Relaxed structures: Im-3m Li(111) on I4/mcm Ta2B(001)

5 cells of Li(111) on 3 of Ta2B(001), with [1-21] along [1-10]; the film is strained by −0.4% and −4.1% in the plane and +1.4% along its normal. The learned potential PET-MAD placed the film on the substrate, for up to three pairs of terminations. DFT then relaxed up to 6 Å on each side of the interface, with the rest of the substrate held and the rest of the film rigid, and the same atoms of each slab alone.

The interface (B30Li60Ta60), relaxed in r2SCAN+rVV10:
150
Lattice="5.7682 5.7682 0 -11.5364 5.7682 0 0 0 35.84" pbc="T T F"
Ta 0.962 1.921 6.804
Ta -6.727 3.846 6.808
Ta -0.959 3.846 6.808
Ta -9.613 4.812 6.805
Ta -3.845 4.812 6.805
Ta 1.923 4.812 6.805
Ta -7.689 6.726 6.805
Ta -1.921 6.726 6.805
Ta 3.847 6.726 6.805
Ta -4.806 7.689 6.804
Ta 0.962 7.689 6.804
Ta -6.727 9.614 6.808
B -2.883 2.882 7.942
B -11.533 5.767 7.945
B -5.765 5.767 7.945
B 0.003 5.767 7.945
B -8.651 8.65 7.942
B -2.883 8.65 7.942
Ta -0.982 1.903 9.18
Ta -4.785 3.865 9.179
Ta 0.983 3.865 9.179
Ta -7.67 4.787 9.18
Ta -1.902 4.787 9.18
Ta 3.867 4.787 9.18
Ta -9.634 6.75 9.179
Ta -3.865 6.75 9.179
Ta 1.903 6.75 9.179
Ta -6.75 7.672 9.18
Ta -0.982 7.672 9.18
Ta -4.785 9.633 9.179
B -2.883 2.883 10.415
B -5.767 5.767 10.413
B 0.001 5.767 10.413
B -8.651 8.651 10.415
B -2.883 8.651 10.415
B -5.767 11.535 10.413
Ta -1.922 0.962 11.617
Ta 0.962 1.922 11.617
Ta -6.73 3.846 11.617
Ta -0.962 3.846 11.617
Ta -3.846 4.806 11.617
Ta 1.922 4.806 11.617
Ta -7.69 6.731 11.617
Ta -1.922 6.731 11.617
Ta -4.806 7.69 11.617
Ta 0.962 7.69 11.617
Ta -6.731 9.615 11.617
Ta -3.846 10.574 11.617
B -0.002 0 12.812
B -2.887 2.885 12.808
B -5.768 5.768 12.803
B 0.004 5.766 12.809
B -8.651 8.65 12.809
B -2.882 8.653 12.814
Ta -0.972 1.914 14.044
Ta 0.97 3.845 14.045
Ta -4.806 3.853 14.048
Ta -7.68 4.802 14.045
Ta -1.917 4.8 14.037
Ta 3.848 4.797 14.048
Ta -9.618 6.733 14.044
Ta -3.853 6.732 14.038
Ta 1.917 6.735 14.046
Ta -6.735 7.678 14.048
Ta -0.963 7.681 14.037
Ta -4.805 9.618 14.036
B -2.894 2.887 15.317
B -5.766 5.769 15.335
B 0.006 5.755 15.311
B 5.758 5.771 15.314
B -8.644 8.64 15.335
B -2.879 8.652 15.295
Ta 0.963 1.921 16.449
Ta -0.958 3.821 16.446
Ta -9.604 4.805 16.422
Ta -3.822 4.839 16.447
Ta 1.942 4.81 16.45
Ta -1.907 6.74 16.441
Ta -4.814 7.706 16.444
Ta -1.922 0.981 16.495
Ta -6.72 3.84 16.471
Ta -7.689 6.712 16.482
Ta 0.954 7.686 16.466
Ta -6.725 9.606 16.453
B -2.909 2.913 17.215
B -0.004 5.741 17.247
B -2.891 8.647 17.242
B 2.882 2.88 17.313
B -5.746 5.77 17.288
B -5.755 11.516 17.25
Li -4.777 3.762 18.687
Li 0.768 3.798 18.681
Li 3.854 4.98 18.72
Li -9.496 6.616 18.725
Li -3.739 6.805 18.719
Li -6.694 7.805 18.735
Li -1.835 4.993 18.755
Li -4.862 9.68 18.842
Li -7.888 4.476 18.883
Li 1.581 6.422 18.875
Li -0.434 1.449 18.983
Li -0.972 7.655 18.976
Li -2.511 2.635 19.454
Li -5.782 5.74 19.909
Li 2.802 3.105 20
Li -0.055 4.809 21.104
Li -3.468 8.165 21.094
Li -6.162 10.93 21.102
Li -4.821 2.624 21.239
Li -8.557 6.22 21.256
Li -3.056 5.147 21.484
Li 2.583 5.954 21.573
Li 0.598 1.991 21.746
Li -6.295 8.195 21.713
Li -7.11 3.961 21.959
Li -1.986 2.575 22.701
Li -0.872 6.913 22.897
Li 2.792 3.483 22.971
Li -5.32 5.877 23.005
Li -4.222 10.37 23.091
Li -4.551 3.183 24.029
Li 0.064 4.337 24.029
Li 4.678 5.49 24.029
Li -8.012 6.644 24.029
Li -3.397 7.798 24.029
Li 0.852 1.661 24.92
Li -7.224 3.968 24.92
Li -2.609 5.122 24.92
Li 2.005 6.275 24.92
Li -6.07 8.583 24.92
Li -1.824 2.446 26.047
Li 2.791 3.599 26.047
Li -5.285 5.906 26.047
Li -0.67 7.06 26.047
Li -4.131 10.521 26.047
Li -4.505 3.224 27.077
Li 0.109 4.377 27.077
Li 4.724 5.531 27.077
Li -7.966 6.684 27.077
Li -3.352 7.838 27.077
Li 0.899 1.708 27.78
Li -7.176 4.015 27.78
Li -2.562 5.169 27.78
Li 2.053 6.322 27.78
Li -6.023 8.63 27.78
Li -1.773 2.498 29.133
Li 2.841 3.652 29.133
Li -5.234 5.959 29.133
Li -0.62 7.113 29.133
Li -4.08 10.574 29.133

The strained slab of Im-3m Li(111) alone (Li60), relaxed in r2SCAN+rVV10:
60
Lattice="5.7682 5.7682 0 -11.5364 5.7682 0 0 0 25.6" pbc="T T F"
Li -4.652 3.059 7.164
Li -0.011 4.211 7.166
Li 4.564 5.361 7.17
Li -8.102 6.535 7.17
Li -3.466 7.689 7.177
Li 0.759 1.529 8.498
Li -7.297 3.874 8.507
Li -2.685 4.993 8.488
Li 1.91 6.165 8.506
Li -6.15 8.468 8.499
Li -1.904 2.324 9.2
Li 2.702 3.481 9.195
Li -5.344 5.801 9.204
Li -0.761 6.953 9.192
Li -4.206 10.406 9.203
Li -4.586 3.106 10.268
Li 0.023 4.266 10.266
Li 4.641 5.408 10.27
Li -8.039 6.575 10.269
Li -3.424 7.732 10.274
Li 0.82 1.588 11.349
Li -2.647 5.051 11.347
Li -7.251 3.899 11.357
Li 1.977 6.198 11.355
Li -6.095 8.512 11.354
Li -1.852 2.379 12.259
Li 2.764 3.525 12.263
Li -5.314 5.839 12.266
Li -0.693 6.987 12.255
Li -4.156 10.453 12.263
Li -4.525 3.159 13.332
Li 0.09 4.312 13.332
Li 4.704 5.466 13.332
Li -7.986 6.62 13.332
Li -3.371 7.773 13.332
Li 0.878 1.637 14.223
Li -7.198 3.944 14.223
Li -2.583 5.098 14.223
Li 2.031 6.251 14.223
Li -6.044 8.559 14.223
Li -1.797 2.421 15.35
Li 2.817 3.575 15.35
Li -5.258 5.882 15.35
Li -0.644 7.036 15.35
Li -4.105 10.497 15.35
Li -4.479 3.199 16.38
Li 0.135 4.353 16.38
Li 4.75 5.507 16.38
Li -7.94 6.66 16.38
Li -3.326 7.814 16.38
Li 0.925 1.684 17.083
Li -7.15 3.991 17.083
Li -2.536 5.145 17.083
Li 2.079 6.298 17.083
Li -5.997 8.606 17.083
Li -1.747 2.474 18.436
Li 2.868 3.628 18.436
Li -5.208 5.935 18.436
Li -0.593 7.089 18.436
Li -4.054 10.55 18.436

The interface (B30Li60Ta60), relaxed in r2SCAN+rVV10:
150
Lattice="5.7682 5.7682 0 -11.5364 5.7682 0 0 0 35.84" pbc="T T F"
B -2.882 2.882 6.552
B -8.65 8.65 6.552
B -2.882 8.65 6.552
Ta -0.961 1.903 7.186
Ta -4.803 3.869 7.187
Ta 0.965 3.869 7.187
Ta -7.664 4.804 7.184
Ta -1.896 4.804 7.184
Ta 3.872 4.804 7.184
Ta -9.633 6.731 7.188
Ta -3.864 6.731 7.188
Ta 1.904 6.731 7.188
Ta -6.73 7.671 7.186
Ta -0.961 7.671 7.186
Ta -4.803 9.637 7.187
B -2.88 2.885 8.334
B -8.648 8.653 8.334
B -2.88 8.653 8.334
B -11.534 5.767 8.442
B -5.766 5.767 8.442
B 0.002 5.767 8.442
Ta -1.915 0.982 9.601
Ta 0.985 1.918 9.603
Ta -6.751 3.852 9.603
Ta -0.983 3.852 9.603
Ta -3.851 4.785 9.602
Ta 1.918 4.785 9.602
Ta -7.684 6.75 9.601
Ta -1.915 6.751 9.601
Ta -4.783 7.686 9.603
Ta 0.986 7.686 9.603
Ta -6.751 9.621 9.603
Ta -3.851 10.553 9.602
B -11.535 5.767 10.789
B -5.766 5.767 10.789
B 0.002 5.767 10.789
B -2.883 2.883 10.899
B -8.651 8.651 10.899
B -2.883 8.651 10.899
Ta -0.962 1.922 12.044
Ta -4.806 3.846 12.044
Ta 0.962 3.846 12.044
Ta -7.69 4.806 12.044
Ta -1.922 4.806 12.044
Ta 3.846 4.806 12.044
Ta -9.615 6.731 12.044
Ta -3.846 6.731 12.044
Ta 1.922 6.731 12.044
Ta -6.73 7.69 12.044
Ta -0.962 7.69 12.044
Ta -4.806 9.615 12.044
B -2.884 2.884 13.143
B 2.884 2.884 13.141
B -2.884 8.652 13.143
B -5.768 5.768 13.409
B 0.001 5.768 13.409
B 5.768 5.768 13.412
Ta -1.95 0.998 14.462
Ta 0.998 1.95 14.459
Ta -6.766 3.818 14.46
Ta -0.998 3.818 14.459
Ta -3.818 4.769 14.463
Ta 1.949 4.769 14.466
Ta -7.718 6.767 14.463
Ta -1.948 6.767 14.463
Ta -4.769 7.717 14.461
Ta 1.001 7.718 14.46
Ta -6.767 9.584 14.461
Ta -3.818 10.536 14.462
B -5.768 5.768 15.542
B 0.002 5.769 15.543
B 5.768 5.766 15.533
B -2.884 2.881 15.842
B 2.882 2.887 15.846
B -2.882 8.652 15.845
Ta -0.947 1.881 16.885
Ta -4.827 3.886 16.878
Ta 0.946 3.898 16.906
Ta -7.656 4.829 16.889
Ta -1.878 4.827 16.882
Ta 3.893 4.824 16.896
Ta -9.664 6.711 16.881
Ta -3.887 6.712 16.902
Ta 1.882 6.708 16.894
Ta -6.716 7.641 16.892
Ta -0.942 7.645 16.886
Ta -4.823 9.648 16.884
B -2.883 2.886 17.68
B 2.881 2.882 17.679
B -2.882 8.654 17.687
Li -11.517 5.777 19.147
Li -4.575 2.337 19.299
Li 1.147 2.363 19.289
Li -1.203 3.407 19.304
Li -3.443 4.612 19.27
Li -5.78 5.775 19.262
Li -8.168 6.967 19.34
Li -6.911 9.118 19.298
Li -1.144 9.217 19.256
Li -2.321 1.18 19.437
Li 2.378 4.588 19.369
Li -0.009 5.779 19.38
Li -2.285 6.928 19.372
Li -4.583 8.129 19.367
Li -3.444 10.372 19.405
Li 4.544 5.007 21.546
Li 0.267 3.718 21.599
Li -7.474 5.607 21.63
Li -3.979 6.136 21.563
Li -5.529 3.178 21.684
Li -10.373 6.604 21.869
Li -2.556 8.657 21.883
Li -2.71 3.757 22.04
Li 1.852 6.201 22.01
Li -5.993 8.034 22.05
Li -1.024 6.254 22.781
Li 2.8 2.995 22.931
Li -1.535 1.632 23.209
Li -4.367 9.97 23.372
Li -5.447 5.235 23.649
Li -4.604 2.565 24.38
Li 0.01 3.718 24.38
Li 4.625 4.872 24.38
Li -8.065 6.026 24.38
Li -3.45 7.179 24.38
Li 0.798 1.042 25.271
Li -2.662 4.504 25.271
Li 1.952 5.657 25.271
Li -6.123 7.964 25.271
Li -1.509 9.118 25.271
Li -1.877 1.827 26.398
Li 2.738 2.981 26.398
Li -5.338 5.288 26.398
Li -0.723 6.442 26.398
Li -4.184 9.903 26.398
Li -4.559 2.605 27.428
Li 0.056 3.759 27.428
Li 4.67 4.913 27.428
Li -8.02 6.066 27.428
Li -3.405 7.22 27.428
Li 0.846 1.09 28.131
Li -2.615 4.551 28.131
Li 1.999 5.704 28.131
Li -6.076 8.011 28.131
Li -1.462 9.165 28.131
Li -1.826 1.88 29.484
Li 2.788 3.034 29.484
Li -5.287 5.341 29.484
Li -0.673 6.495 29.484
Li -4.134 9.956 29.484

The interface (B30Li60Ta60), relaxed in r2SCAN+rVV10:
150
Lattice="5.7682 5.7682 0 -11.5364 5.7682 0 0 0 36" pbc="T T F"
B 0.002 0.001 6.525
B -2.88 2.881 6.522
B -5.766 5.77 6.525
B 0.002 5.77 6.525
B -8.648 8.65 6.522
B -2.88 8.65 6.522
Ta -0.976 1.908 7.159
Ta -4.784 3.866 7.156
Ta 0.984 3.866 7.156
Ta -7.67 4.789 7.156
Ta -1.902 4.789 7.156
Ta 3.866 4.789 7.156
Ta -9.629 6.747 7.16
Ta -3.86 6.747 7.16
Ta 1.908 6.747 7.16
Ta -6.745 7.676 7.159
Ta -0.976 7.676 7.159
Ta -4.784 9.634 7.156
B -2.881 2.885 8.353
B -11.535 5.767 8.354
B -5.766 5.767 8.354
B 0.002 5.767 8.354
B -8.649 8.653 8.353
B -2.881 8.653 8.353
Ta -1.913 0.969 9.598
Ta 0.97 1.915 9.599
Ta -6.738 3.854 9.598
Ta -0.97 3.854 9.598
Ta -3.853 4.799 9.598
Ta 1.915 4.799 9.598
Ta -7.681 6.737 9.598
Ta -1.913 6.737 9.598
Ta -4.798 7.684 9.599
Ta 0.97 7.684 9.599
Ta -6.738 9.623 9.598
Ta -3.853 10.568 9.598
B -2.883 2.883 10.849
B -11.535 5.767 10.85
B -5.766 5.767 10.85
B 0.002 5.767 10.85
B -8.651 8.651 10.849
B -2.883 8.651 10.849
Ta -0.947 1.922 12.015
Ta -4.819 3.85 12.014
Ta 0.95 3.848 12.014
Ta -7.689 4.82 12.019
Ta -1.924 4.818 12.014
Ta 3.849 4.819 12.016
Ta -9.613 6.718 12.015
Ta -3.849 6.72 12.02
Ta 1.923 6.722 12.014
Ta -6.715 7.691 12.018
Ta -0.948 7.69 12.017
Ta -4.816 9.615 12.017
B -2.884 2.887 13.186
B 2.884 2.886 13.155
B -2.882 8.652 13.161
B -11.529 5.767 13.327
B -5.773 5.773 13.328
B -0.001 5.773 13.3
Ta -1.928 0.985 14.423
Ta 0.994 1.94 14.431
Ta -6.757 3.834 14.438
Ta -0.975 3.85 14.421
Ta -3.834 4.793 14.417
Ta 1.935 4.787 14.425
Ta -7.703 6.764 14.444
Ta -1.933 6.764 14.446
Ta -4.777 7.707 14.444
Ta 0.979 7.7 14.426
Ta -6.758 9.601 14.435
Ta -3.827 10.546 14.436
B -0.001 0.014 15.551
B -5.761 5.765 15.571
B -0.001 5.785 15.603
B -2.873 2.882 15.714
B -8.65 8.647 15.848
B -2.891 8.66 15.864
Ta -4.795 3.864 16.831
Ta 0.916 3.903 16.825
Ta -1.898 4.827 16.815
Ta -7.622 4.882 16.822
Ta 3.917 4.874 16.819
Ta -9.691 6.674 16.839
Ta 1.914 6.734 16.833
Ta -4.9 9.696 16.849
Ta -0.936 1.893 16.855
Ta -3.903 6.669 16.85
Ta -6.668 7.622 16.891
Ta -0.914 7.658 16.892
Li 2.789 2.905 18.836
Li -3.064 8.878 18.863
Li -0.073 5.625 19.071
Li 3.522 6.304 19.23
Li -5.847 4.786 19.268
Li -2.558 3.411 19.393
Li -8.253 5.947 19.449
Li 0.959 7.947 19.377
Li -6.367 9.647 19.421
Li 0.064 2.928 19.48
Li -2.81 6.079 19.456
Li -10.905 6.16 19.598
Li -5.407 7.326 19.814
Li 2.046 4.912 20.689
Li -1.245 8.377 20.724
Li -8.346 7.986 21.534
Li -3.937 9.645 21.496
Li -4.425 4.495 21.639
Li -1.651 1.606 21.675
Li -0.83 5.45 21.703
Li -7.257 5.326 22.259
Li 1.333 7.469 22.27
Li -6.731 10.338 22.255
Li -3.185 6.907 22.427
Li 0.573 3.111 22.463
Li -10.247 6.228 23.248
Li -5.78 7.598 23.239
Li -2.303 3.88 23.532
Li 2.348 5.119 23.585
Li -1.052 8.568 23.572
Li -1.448 1.302 24.529
Li -4.909 4.763 24.529
Li -0.295 5.917 24.529
Li -8.37 8.224 24.529
Li -3.756 9.378 24.529
Li -4.121 2.087 25.42
Li 0.493 3.241 25.42
Li -7.582 5.548 25.42
Li -2.968 6.702 25.42
Li -6.429 10.163 25.42
Li -2.182 4.026 26.548
Li 2.433 5.179 26.548
Li -10.258 6.333 26.548
Li -5.643 7.487 26.548
Li -1.028 8.64 26.548
Li -1.403 1.343 27.577
Li -4.864 4.804 27.577
Li -0.249 5.957 27.577
Li -8.325 8.265 27.577
Li -3.71 9.418 27.577
Li -4.074 2.134 28.28
Li 0.541 3.288 28.28
Li -7.535 5.595 28.28
Li -2.92 6.749 28.28
Li -6.381 10.21 28.28
Li -2.132 4.079 29.634
Li 2.483 5.232 29.634
Li -10.207 6.386 29.634
Li -5.592 7.54 29.634
Li -0.978 8.693 29.634
